Relaxed structures: Au5Zn8 with Ni on 3 of 10 Au sites

The cell and atoms relaxed within their starting symmetry. The learned potential PET-MAD chose the sites of any additives.

The crystal (Au7Ni3Zn16), relaxed in r2SCAN:
{"group": "R3m", "cell": {"a": 12.895, "c": 7.86}, "sites": [["Au", "3a", 0, 0, 0.3927], ["Au", "9b", 0.0991, 0.5495, 0.896], ["Au", "9b", 0.2156, 0.4311, 0.428], ["Ni", "9b", 0.1009, 0.5505, 0.5489], ["Zn", "3a", 0, 0, 0.7728], ["Zn", "9b", 0.0984, 0.1967, 0.5703], ["Zn", "9b", 0.1352, 0.0676, 0.0571], ["Zn", "9b", 0.2142, 0.4283, 0.0306], ["Zn", "18c", 0.0435, 0.3499, 0.707]]}
